Relaxed structures from a DFT study of N at the asymmetric 35.4° grain boundary (1 -4 1)/(-11 -4 5) (Σ27) in L12 Al3Sc

They can include metastable forms and reference structures, such as a clean host or a free molecule. Learned potentials proposed many of the starting structures, and made any amorphous part.

A form of the boundary (Al291N8Sc97), relaxed in r2SCAN:
396
Lattice="13.5538 0 -0.0103 -6.1608 15.6828 0.001 0.8141 -4.3018 32.0596" pbc="T T T"
Sc 6.777 0 0
Al -3.08 7.841 0
Sc -1.841 10.447 0.011
Al -0.607 13.06 0.019
Al -0.614 1.888 0.457
Al 0.619 4.499 0.461
Al 1.845 7.091 0.485
Al 3.097 9.726 0.491
Al 4.332 12.338 0.49
Al 5.549 14.96 0.472
Al 4.306 1.156 0.947
Sc 5.538 3.784 0.923
Al 6.769 6.404 0.928
Sc 8.007 9.011 0.981
Al -4.316 11.615 0.984
Sc -3.078 14.222 0.995
Al 9.244 0.455 1.42
Al 10.454 3.058 1.411
Al -1.849 5.676 1.431
Al -0.624 8.252 1.474
Al 0.625 10.871 1.47
Al 1.867 13.502 1.464
Sc 1.829 2.31 1.924
Sc 4.299 7.551 1.939
Al 3.073 4.917 1.958
Al 5.554 10.167 1.965
Sc 6.78 12.797 1.955
Al -5.539 15.4 1.966
Al 6.78 1.619 2.398
Al 7.975 4.218 2.408
Al 9.241 6.84 2.389
Al -3.071 9.452 2.422
Al -1.843 12.041 2.427
Al -0.596 14.689 2.409
Sc 11.698 0.888 2.833
Al -0.636 3.489 2.864
Sc 0.587 6.073 2.901
Al 1.837 8.686 2.899
Sc 3.106 11.325 2.921
Al 4.346 13.952 2.939
Al 4.333 2.695 3.305
Al 5.58 5.397 3.32
Al 3.101 0.165 3.369
Al 6.76 7.985 3.372
Al 8.003 10.654 3.427
Al -4.339 13.253 3.443
Al 9.208 2.057 3.835
Sc 10.441 4.671 3.776
Sc 1.892 15.119 3.804
Sc -0.62 9.835 3.879
Al 0.637 12.504 3.874
Al -1.834 7.257 3.997
Al 1.73 3.838 4.325
Al 0.615 1.276 4.431
Al 2.999 6.574 4.378
Al 4.31 9.107 4.382
Al 5.538 11.765 4.378
Al 6.742 14.448 4.351
Sc 9.239 8.441 4.748
Al 5.634 0.559 4.808
Al 8.009 5.838 4.846
Sc -1.856 13.673 4.774
Sc 6.693 3.24 4.937
Al -3.041 11.036 4.9
Al 11.704 2.501 5.165
Al 1.864 10.267 5.174
Al 10.499 -0.026 5.273
Al 4.165 4.398 5.33
Al -0.723 5.124 5.403
Al 3.042 12.974 5.398
Al 0.632 7.594 5.476
Al 6.724 9.571 5.735
Sc 3.248 1.751 5.804
Sc 5.519 6.917 5.812
Al 1.913 -0.776 5.885
Sc 7.985 12.403 5.893
Al 8.033 1.02 6.229
Al 9.194 3.651 6.174
Al -0.501 11.543 6.156
Al 0.655 14.111 6.223
Al 10.398 6.209 6.302
Sc 1.968 5.133 6.827
Al 5.453 13.342 6.754
Al 3.084 7.883 6.854
Sc 4.105 10.603 6.928
Sc 12.941 0.165 7.022
Sc -1.673 8.739 6.954
Al 9.181 10.153 7.038
Al -0.17 3.163 7.083
Al 4.523 -0.639 7.16
Al 8.157 7.57 7.196
N 3.693 12.779 7.255
Al -2.83 12.568 7.432
N -5.198 14.291 7.405
Al 7.128 5.147 7.485
Al 10.64 1.968 7.554
Al 1.183 9.777 7.563
Al 4.717 3.832 7.75
Sc 9.719 -0.683 7.984
Al 6.707 10.839 8.068
Al 1.931 12.674 8.078
Al 2.035 2.361 8.175
Al 0.963 7.231 8.385
N 5.696 14.388 8.427
Sc -1.351 5.668 8.464
Sc 7.318 2.585 8.621
Al 9.738 4.221 8.7
Al -0.495 11.739 8.744
Al 5.854 7.575 8.782
Al 7.374 13.479 8.806
Sc 2.227 -0.427 8.89
Al 4.734 1.227 8.896
Al 3.531 6.084 9.106
Al -2.75 10.377 9.092
Al 8.378 9.113 9.305
Sc 4.623 12.533 9.415
N 2.3 14.04 9.434
Al 1.022 4.523 9.467
Al -1.416 2.972 9.595
Al 7.201 -0.123 9.67
Al 2.37 10.607 9.751
Al 9.615 1.534 9.909
Al -2.687 7.806 9.942
Al -1.44 14.118 9.898
Sc -0.241 9.218 9.96
Al 5.957 4.852 10.092
Sc 8.386 6.352 10.054
Al -3.86 12.59 10.211
Al 4.823 9.692 10.327
Sc 12.027 0.083 10.356
Sc 3.478 3.36 10.384
Al 0.96 1.733 10.517
Al 7.214 11.273 10.563
Al 2.296 8.116 10.71
Sc 1.028 12.93 10.922
Al 9.539 -1.142 10.991
Al 10.872 5.173 11.032
Al -0.229 6.635 10.955
Al 8.393 3.672 11.158
Al 5.972 2.178 11.274
Al -1.461 11.458 11.309
Al 3.484 0.626 11.405
Al 0.983 -0.903 11.529
Sc 4.754 7.016 11.597
Al 7.169 8.51 11.616
Sc -3.92 9.997 11.598
Al 2.27 5.504 11.843
Al 5.877 13.338 11.884
Sc -0.207 4.001 12.01
Al 3.476 11.814 12.031
Al 10.895 2.469 12.116
Al 1.024 10.303 12.24
Al 5.957 -0.52 12.344
Sc 8.373 1.034 12.377
Al -1.47 8.789 12.424
Al 9.629 7.31 12.533
Al 7.163 5.835 12.623
Sc -2.674 13.681 12.625
Al 4.725 4.346 12.761
Al 2.251 2.806 12.925
Al -5.141 12.199 12.876
Al -0.23 1.291 13.034
Sc 5.925 10.674 13.02
Al 3.479 9.166 13.111
Al 10.882 -0.141 13.262
Sc 1.017 7.655 13.333
Al 8.383 -1.681 13.427
Al -1.455 6.152 13.492
Sc 9.63 4.658 13.597
Al -0.209 12.528 13.613
Al 7.161 3.188 13.756
Sc 4.723 1.656 13.859
Al -2.678 11.033 13.865
Al 2.246 0.171 14.034
Al 8.375 9.51 14.029
Al 5.912 8.014 14.115
Sc 13.34 -1.331 14.231
Al 3.486 6.518 14.255
Al 1.032 5 14.423
Al 4.693 12.852 14.426
Al -1.445 3.502 14.552
Sc 2.246 11.348 14.612
Al 9.634 2.011 14.722
Al -0.212 9.844 14.794
Al 7.158 0.498 14.879
Al 4.718 -0.992 15.032
Sc -2.694 8.352 14.955
Al 8.39 6.85 15.074
Sc 5.933 5.355 15.211
Al -3.909 13.205 15.241
Al 3.487 3.847 15.355
Al 7.163 11.695 15.427
Sc 1.028 2.339 15.495
Al 12.104 0.835 15.649
Al 4.692 10.184 15.585
Al 2.258 8.683 15.735
Sc 9.624 -0.662 15.837
Al -0.215 7.176 15.891
Al 10.868 5.687 16.019
Al 1.011 13.528 16.031
Al 8.398 4.197 16.168
Sc -1.441 12.036 16.222
Al 5.925 2.69 16.324
Al -3.921 10.539 16.41
Al 3.491 1.19 16.474
Al 1.02 -0.321 16.632
Sc 7.154 9.034 16.564
Al 4.696 7.526 16.705
Al 12.092 -1.832 16.819
Sc 2.249 6.018 16.848
Al -0.207 4.524 16.985
Al 3.465 12.366 17.028
Sc 10.876 3.021 17.104
Al 1.025 10.876 17.18
Al 8.394 1.53 17.265
Al -1.451 9.363 17.337
Sc 5.936 0.025 17.447
Al 9.627 7.871 17.507
Al 3.49 -1.479 17.634
Al 7.151 6.374 17.637
Al 4.696 4.855 17.804
Sc -5.157 12.705 17.828
Al 2.27 3.359 17.944
Al -0.193 1.863 18.03
Al 5.937 11.203 18.025
Al 10.86 0.34 18.194
Sc 3.46 9.717 18.201
Al 1.022 8.186 18.304
Al 8.391 -1.154 18.447
Sc -1.447 6.715 18.463
Al 9.638 5.222 18.567
Al -0.2 13.055 18.632
Sc 7.165 3.718 18.727
Al -2.699 11.515 18.797
Al 4.704 2.207 18.948
Sc 2.257 0.7 19.039
Al 8.412 10.082 19.025
Al 5.932 8.568 19.135
Al 13.323 -0.826 19.183
Al 3.457 7.028 19.298
Sc 10.857 -2.307 19.434
Al 1.02 5.538 19.436
Al -1.446 4.064 19.526
Al 9.652 2.584 19.636
Sc -0.19 10.34 19.682
Al 2.226 11.894 19.715
Al 7.159 1.071 19.82
Al -2.712 8.905 19.943
Al 4.707 -0.44 20.029
Sc 8.389 7.373 20.049
Al 2.306 -1.964 20.176
Al 5.913 5.87 20.217
Al 1.014 2.864 20.443
Sc 12.103 1.377 20.461
Sc 3.429 4.358 20.462
Al 7.199 12.277 20.53
Al 9.644 -0.085 20.75
Al 4.699 10.748 20.654
Al 2.211 9.195 20.785
Al -0.21 7.702 20.901
Al -2.69 6.201 21.027
Sc 7.155 -1.556 21.137
Al 8.411 4.739 21.104
Al -1.356 12.516 21.069
Al 5.887 3.257 21.349
Al 0.969 0.1 21.496
Al 7.223 9.641 21.542
Al 3.36 1.682 21.732
Sc 4.705 8.014 21.675
Sc -3.845 11.29 21.703
Al 12.043 -1.216 21.849
Sc -0.203 5.021 22.006
Al 2.225 6.521 21.968
Sc 8.424 2.156 22.1
Al 10.869 3.568 22.117
Al 9.623 -2.745 22.162
Al -1.432 9.84 22.15
Al 5.813 0.767 22.308
Al 0.981 11.497 22.39
Al 9.598 8.402 22.464
N 5.882 -2.666 22.625
Sc 3.559 -1.159 22.644
Al 7.16 6.851 22.592
Al -0.195 2.261 22.755
Al 10.933 0.997 22.967
Al 4.652 5.289 22.954
Al 3.449 10.146 23.163
Sc 5.955 11.8 23.169
Al 0.808 -2.105 23.253
Al 8.678 -0.366 23.316
Al 2.328 3.798 23.277
Al -1.556 7.153 23.359
Sc 0.865 8.788 23.438
N 2.486 -3.015 23.632
Sc 9.534 5.705 23.596
Al 7.22 4.142 23.674
Al 6.148 9.012 23.884
Al 6.251 -1.3 23.981
Al 1.476 0.535 23.991
Sc -1.536 12.057 24.075
Al 3.466 7.541 24.31
Al 6.999 1.596 24.496
Al -2.457 9.406 24.505
Al 11.012 -1.194 24.627
Al 1.055 6.227 24.574
N 13.381 -2.917 24.655
N 4.49 -1.405 24.804
Al 0.026 3.803 24.863
Al 3.659 12.012 24.899
Al -0.998 1.22 25.021
Al 8.352 8.21 24.976
Sc -4.759 11.208 25.037
Sc 4.078 0.77 25.131
Sc 9.856 2.635 25.105
Al 5.098 3.491 25.205
Sc 6.215 6.241 25.232
Al 2.729 -1.969 25.305
Al 7.528 -2.738 25.836
Al -2.216 5.165 25.757
Al 0.15 10.354 25.83
Al 8.684 -0.169 25.903
Al -1.012 7.722 25.885
Sc 0.198 -1.029 26.166
Sc 2.664 4.457 26.248
Al 6.269 12.15 26.175
Al 1.458 1.803 26.324
Sc 4.935 9.623 26.256
Al 7.55 3.779 26.584
Al 5.14 -1.601 26.661
Al 8.906 6.25 26.656
Al 4.017 6.975 26.729
Al -2.316 11.4 26.786
Al 6.318 1.106 26.885
Al -3.521 8.872 26.895
Sc 1.49 8.134 27.123
Al 11.224 0.338 27.16
Al 0.174 5.536 27.213
Sc 10.038 -2.3 27.285
Sc -1.056 2.932 27.311
Al 2.549 10.815 27.251
Al 7.568 10.097 27.628
Al 1.441 -3.075 27.708
Al 2.645 -0.392 27.681
Al 3.873 2.266 27.678
Al 5.183 4.8 27.681
Al 6.452 7.536 27.734
Al 10.017 4.116 28.062
Al 7.546 -1.131 28.185
Sc 8.802 1.538 28.18
Al -1.026 9.316 28.224
Sc 6.291 -3.746 28.255
Sc -2.258 6.703 28.284
Al 12.521 -1.88 28.617
Al 0.179 0.72 28.633
Al 1.423 3.389 28.688
Al 2.602 5.977 28.739
Al 5.081 11.208 28.69
Al 3.849 8.678 28.754
Al 3.837 -2.578 29.12
Sc 5.076 0.048 29.138
Al 6.345 2.688 29.161
Sc 7.596 5.301 29.158
Al 8.819 7.885 29.195
Sc -3.515 10.485 29.226
Al 8.779 -3.315 29.65
Al 10.025 -0.667 29.632
Al 11.254 1.922 29.638
Al -1.058 4.534 29.67
Al 0.207 7.156 29.651
Al 1.403 9.755 29.661
Al 13.722 -4.026 30.093
Sc 1.402 -1.424 30.105
Al 2.629 1.207 30.094
Sc 3.884 3.822 30.121
Al 5.109 6.457 30.102
Sc 6.353 9.064 30.136
Al 6.315 -2.129 30.595
Al 7.558 0.503 30.589
Al 8.807 3.121 30.585
Al 10.032 5.698 30.628
Al -2.272 8.316 30.649
Al -1.061 10.919 30.639
Sc 11.261 -2.849 31.065
Al 12.499 -0.241 31.075
Sc 0.175 2.362 31.078
Al 1.414 4.97 31.131
Sc 2.645 7.589 31.136
Al 3.876 10.217 31.112
Al 2.634 -3.586 31.587
Al 3.85 -0.964 31.569
Al 5.086 1.648 31.568
Al 6.337 4.283 31.575
Al 7.564 6.875 31.598
Al 8.797 9.486 31.603
Al 8.789 -1.687 32.04
Sc 10.024 0.926 32.048

A form of the boundary (Al291N8Sc97), relaxed in r2SCAN:
396
Lattice="13.5538 0 -0.0006 -6.1608 15.6828 0.0047 1.1813 -3.7593 32.0491" pbc="T T T"
Sc 6.777 0 0
Sc 9.234 5.239 0
Al -3.08 7.841 0
Sc -1.843 10.453 0.001
Al -0.609 13.057 0.017
Al -0.611 1.897 0.469
Al 0.613 4.507 0.496
Al 1.849 7.107 0.493
Al 3.08 9.726 0.488
Al 4.321 12.336 0.476
Al 5.546 14.955 0.478
Al 4.307 1.151 0.941
Al 6.77 6.393 0.947
Sc 5.547 3.777 0.952
Sc 8.005 8.991 0.958
Al -4.313 11.606 0.961
Sc -3.077 14.217 0.958
Al 9.244 0.445 1.436
Al 10.475 3.071 1.437
Al -1.84 5.683 1.459
Al -0.611 8.272 1.482
Al 0.62 10.886 1.475
Al 1.851 13.504 1.461
Sc 1.824 2.316 1.935
Sc 4.305 7.554 1.942
Al 5.543 10.165 1.928
Sc 6.77 12.785 1.937
Al -5.55 15.393 1.924
Al 3.072 4.93 1.951
Al 6.791 1.603 2.405
Al 8.012 4.23 2.408
Al 9.25 6.828 2.4
Al -3.063 9.445 2.401
Al -1.818 12.041 2.413
Al -0.609 14.642 2.412
Sc 11.712 0.902 2.837
Al -0.629 3.493 2.944
Sc 0.608 6.111 2.93
Al 1.843 8.703 2.916
Sc 3.095 11.35 2.91
Al 4.322 13.971 2.908
Al 3.055 0.106 3.346
Al 4.321 2.694 3.296
Al 7.984 10.605 3.339
Al -4.307 13.215 3.346
Al 5.565 5.398 3.364
Al 6.769 7.979 3.387
Sc 10.48 4.662 3.839
Al 9.276 2.054 3.885
Al -1.83 7.232 3.946
Sc -0.638 9.825 3.935
Al 0.621 12.492 3.917
Sc 1.865 15.138 3.853
Al 1.766 3.908 4.343
Al 5.519 11.772 4.346
Al 0.535 1.316 4.392
Al 3.042 6.572 4.38
Al 4.327 9.148 4.376
Al 6.787 14.427 4.358
Al 5.551 0.534 4.74
Sc 9.266 8.469 4.732
Al -3.091 11.062 4.738
Sc 6.793 3.233 4.817
Sc -1.871 13.634 4.833
Al 8.05 5.858 4.861
Al 10.559 -0.08 5.206
Al 1.882 10.316 5.171
Al 11.683 2.492 5.439
Al 3.105 13.055 5.387
Al 4.213 4.28 5.46
Al -0.651 5.076 5.457
Sc 3.002 1.659 5.647
Al 0.542 7.639 5.606
Al 6.756 9.582 5.746
Sc 8.007 12.246 5.681
Sc 5.526 6.906 5.886
Al -4.339 14.828 5.894
Al 9.254 3.654 6.219
Al -0.733 11.335 6.339
Al 0.643 14.117 6.344
Al 8.048 1.111 6.364
Al 10.448 6.22 6.351
Al 3.106 8.12 6.738
Al -1.86 8.684 6.71
Al 5.592 13.338 6.701
Sc 2.044 5.37 6.815
Sc 4.214 10.773 6.838
Al 5.46 2.054 6.893
Sc 12.993 0.288 6.987
Al 9.305 10.218 6.98
Al 0.339 2.975 7.146
Al 8.274 7.746 7.216
Al 4.552 -0.487 7.253
Al -3.093 12.813 7.416
Al 7.42 5.391 7.542
Al 1.362 10.059 7.605
Sc 10.038 -0.437 7.938
Al 4.962 4.558 7.906
Al 6.799 11.006 8.029
Al 2.276 12.765 8.048
Al 2.862 2.861 8.067
N 8.625 1.125 8.21
N 5.877 14.472 8.333
Sc -1.123 5.938 8.392
Al 1.169 7.518 8.452
Al 7.635 13.582 8.543
Al 10.008 4.428 8.593
N -0.044 1.676 8.728
Sc 7.424 2.9 8.699
Al -0.308 12.394 8.674
Al 6.088 7.725 8.843
Sc 2.199 0.03 8.903
Al -2.51 10.665 8.89
Sc 7.287 -0.228 9.075
Al 3.629 6.522 9.159
Al 4.85 1.386 9.258
Al 8.559 9.337 9.281
Al -1.269 3.143 9.404
N 2.807 14.078 9.352
Al 1.24 4.803 9.468
Sc 4.862 12.766 9.505
Al 9.824 1.762 9.645
Al 2.644 10.83 9.774
Al -2.491 8.096 9.899
Sc -0.058 9.607 9.901
Al -1.426 14.436 10.041
Sc 12.368 0.303 10.084
Sc 8.621 6.591 10.063
Al 6.209 5.117 10.24
Al -3.702 12.902 10.154
Al 5.063 9.905 10.341
Al 1.114 2.17 10.393
Sc 3.694 3.696 10.49
Al 7.413 11.533 10.52
Al 2.457 8.406 10.769
Al 9.773 -0.829 10.926
Al -0.047 6.956 10.91
Al 11.084 5.452 10.976
Sc 1.271 13.13 10.972
Al 8.647 3.887 11.12
Al 6.184 2.436 11.325
Al -1.273 11.774 11.263
Al 3.514 0.942 11.527
Sc -3.695 10.288 11.506
Al 1.155 -0.591 11.576
Sc 4.953 7.283 11.641
Al 7.39 8.762 11.606
Al 2.441 5.813 11.865
Al 6.08 13.625 11.887
Al 11.123 2.699 12.024
Sc -0.022 4.307 11.973
Al 3.697 12.07 12.063
Al 6.124 -0.235 12.269
Sc 8.586 1.288 12.338
Al 1.206 10.582 12.256
Al -1.263 9.098 12.396
Al 9.857 7.589 12.505
Al 7.391 6.113 12.643
Sc -2.533 13.954 12.646
Al 4.926 4.64 12.818
Al -4.962 12.468 12.855
Al -0.019 1.594 12.995
Al 2.416 3.129 12.976
Sc 6.141 10.936 13.006
Al 3.68 9.441 13.132
Al 11.094 0.158 13.227
Sc 1.197 7.942 13.343
Al 8.591 -1.399 13.392
Al -1.266 6.446 13.472
Sc 9.849 4.912 13.559
Al -0.028 12.812 13.605
Al 7.378 3.449 13.748
Al -2.489 11.304 13.837
Sc 4.902 1.937 13.873
Al 8.595 9.779 13.989
Al 2.408 0.463 14.063
Al 6.124 8.284 14.112
Sc 13.525 -1.05 14.24
Al 3.677 6.797 14.268
Al 1.203 5.292 14.426
Al 4.899 13.128 14.422
Al -1.255 3.765 14.528
Sc 2.441 11.637 14.611
Al 9.837 2.28 14.705
Al -0.025 10.132 14.792
Al 7.36 0.769 14.856
Al 4.913 -0.713 15.026
Sc -2.495 8.636 14.95
Al 8.61 7.12 15.058
Sc 6.147 5.633 15.214
Al -3.721 13.479 15.242
Al 3.672 4.13 15.368
Al 7.374 11.964 15.411
Sc 1.203 2.636 15.524
Al 12.296 1.124 15.646
Al 4.899 10.464 15.576
Al 2.452 8.968 15.735
Sc 9.823 -0.382 15.826
Al -0.036 7.468 15.897
Al 7.367 -1.875 16.025
Al -2.49 5.966 16.025
Al 8.609 4.464 16.154
Sc -1.251 12.315 16.225
Al 6.121 2.965 16.315
Al -3.723 10.809 16.404
Al 3.674 1.468 16.474
Sc 7.37 9.297 16.526
Al 1.199 -0.031 16.64
Al 4.9 7.802 16.682
Al 12.294 -1.546 16.808
Sc 2.426 6.3 16.837
Al -0.037 4.812 16.992
Al 3.66 12.646 17.024
Sc 11.068 3.297 17.1
Al 1.213 11.163 17.194
Al 8.597 1.8 17.258
Al -1.264 9.653 17.345
Sc 6.132 0.296 17.439
Al 9.828 8.168 17.522
Al 3.674 -1.195 17.628
Al 7.37 6.641 17.624
Al 4.896 5.135 17.782
Sc -4.952 12.983 17.81
Al 2.449 3.649 17.938
Al 6.165 11.47 17.987
Al -0.022 2.153 18.061
Al 11.062 0.628 18.213
Sc 3.671 9.996 18.177
Al 1.195 8.483 18.302
Al 8.601 -0.879 18.445
Sc -1.276 7.02 18.491
Al 9.839 5.487 18.578
Sc 7.376 3.991 18.708
Al -0.018 13.332 18.659
Al -2.521 11.775 18.823
Al 4.893 2.491 18.918
Sc 2.432 0.996 19.044
Al 6.157 8.804 19.074
Al 8.592 10.339 19.055
Al 13.535 -0.536 19.195
Al 3.647 7.293 19.233
Sc 11.106 -2.022 19.404
Al 1.182 5.82 19.407
Al -1.284 4.343 19.545
Al 9.836 2.834 19.654
Sc -0.013 10.644 19.712
Al 7.367 1.35 19.794
Al 2.449 12.168 19.781
Al 4.876 -0.138 19.987
Al -2.55 9.233 20.026
Sc 8.595 7.626 20.077
Al 2.493 -1.692 20.163
Al 6.131 6.119 20.185
Al 1.183 3.17 20.444
Sc 3.62 4.65 20.409
Sc 12.268 1.644 20.544
Al 5.059 10.99 20.523
Al 7.417 12.523 20.474
Al 2.389 9.496 20.725
Al 9.846 0.159 20.787
Al -0.074 8.045 20.931
Sc 7.302 -1.198 21.078
Al 8.62 4.977 21.14
Al -2.511 6.48 21.074
Al -1.2 12.761 21.125
Al 6.115 3.526 21.281
Al 1.16 0.399 21.53
Sc 4.879 8.237 21.56
Al 3.51 2.027 21.709
Al 7.459 9.763 21.657
Al 2.364 6.815 21.81
Al 12.275 -0.97 21.896
Al 9.999 -2.503 22.009
Sc -0.048 5.342 21.987
Sc -3.795 11.63 21.966
Sc 8.631 2.326 22.149
Al 11.064 3.836 22.151
Al 5.929 1.103 22.276
Al -1.251 10.17 22.405
Sc 3.711 -0.833 22.545
Al 7.333 7.129 22.582
Al 9.842 8.79 22.646
N 5.766 -2.145 22.698
Al 0.013 2.596 22.77
Al 3.723 10.547 22.793
Al 4.944 5.41 22.891
Sc 1.286 12.161 22.976
Sc 6.374 11.903 23.147
Al 11.083 1.267 23.16
Al 2.485 4.207 23.207
N 8.617 10.257 23.322
Al 8.88 -0.461 23.376
Sc 1.148 9.032 23.351
Al 0.938 -1.649 23.507
Al -1.435 7.505 23.457
Al 7.404 4.415 23.598
N 2.696 -2.539 23.717
Sc 9.696 5.994 23.658
N -0.052 10.807 23.84
Al 6.297 -0.833 24.002
Al 1.774 0.927 24.021
Al 5.711 9.072 23.983
Al 3.611 7.374 24.145
Sc -1.465 12.37 24.112
Al 7.211 1.874 24.446
Al 1.153 6.542 24.508
Al 11.666 -0.88 24.634
Al 0.298 4.187 24.834
Al 4.02 12.419 24.797
Al 8.233 8.958 24.904
Al -0.732 1.715 25.07
Sc -4.42 11.645 25.064
Sc 4.359 1.159 25.212
Sc 6.528 6.563 25.235
Al 3.113 9.878 25.157
Al 2.981 -1.405 25.349
Al 10.433 3.248 25.34
Al 5.467 3.813 25.313
Al 7.93 -2.184 25.707
Al 9.306 0.598 25.711
Al -1.875 5.712 25.7
Al 0.525 10.821 25.687
Al -0.681 8.278 25.831
Al 12.912 -2.896 26.156
Sc 3.047 5.027 26.164
Al 1.816 2.351 26.304
Sc 0.565 -0.313 26.37
Al 8.031 4.294 26.444
Sc 5.571 10.274 26.403
Al 9.224 6.857 26.593
Al 4.36 7.653 26.59
Al -3.11 9.441 26.611
Al 5.468 -1.122 26.663
Al -1.986 12.013 26.845
Al 6.691 1.617 26.879
Sc 10.444 -1.702 27.217
Al 0.523 6.074 27.189
Sc 1.78 8.7 27.233
Al 11.664 0.871 27.312
Sc -0.693 3.464 27.319
Al 3.022 11.399 27.31
Al 1.785 -2.494 27.692
Al 3.054 0.16 27.704
Al 4.246 2.784 27.674
Al 5.531 5.361 27.67
Al 6.807 8.025 27.707
Al 8.038 10.617 27.658
Al 7.952 -0.56 28.133
Sc 9.211 2.108 28.115
Al 10.403 4.701 28.104
Sc 6.708 -3.205 28.197
Sc -1.907 7.271 28.211
Al -0.703 9.878 28.166
Al 12.88 -1.282 28.704
Al 0.589 1.327 28.711
Al 1.804 3.953 28.663
Al 3.008 6.535 28.687
Al 5.517 11.826 28.704
Al 4.252 9.239 28.754
Al 4.251 -2.038 29.142
Sc 5.477 0.583 29.141
Al 6.73 3.23 29.134
Sc 7.965 5.822 29.121
Al 9.202 8.439 29.107
Sc -3.139 11.031 29.213
Al 9.182 -2.709 29.639
Al 10.39 -0.109 29.637
Al 11.636 2.488 29.65
Al -0.677 5.105 29.65
Al 0.561 7.703 29.642
Al 1.782 10.329 29.645
Al 14.123 -3.461 30.126
Sc 1.803 -0.852 30.113
Al 3.03 1.768 30.122
Sc 4.268 4.379 30.108
Al 5.501 7.003 30.099
Sc 6.749 9.616 30.115
Al 6.722 -1.572 30.589
Al 7.953 1.047 30.575
Al 9.184 3.661 30.568
Al 10.413 6.25 30.591
Al -1.902 8.862 30.613
Al -0.671 11.488 30.614
Sc 11.65 -2.285 31.092
Al 12.886 0.327 31.09
Sc 0.568 2.942 31.092
Al 1.803 5.54 31.104
Sc 3.026 8.156 31.098
Al 4.266 10.781 31.109
Al 3.027 -3.023 31.572
Al 4.252 -0.403 31.574
Al 5.493 2.206 31.562
Al 6.724 4.826 31.557
Al 7.959 7.425 31.554
Al 9.184 10.036 31.581
Al 9.182 -1.124 32.033
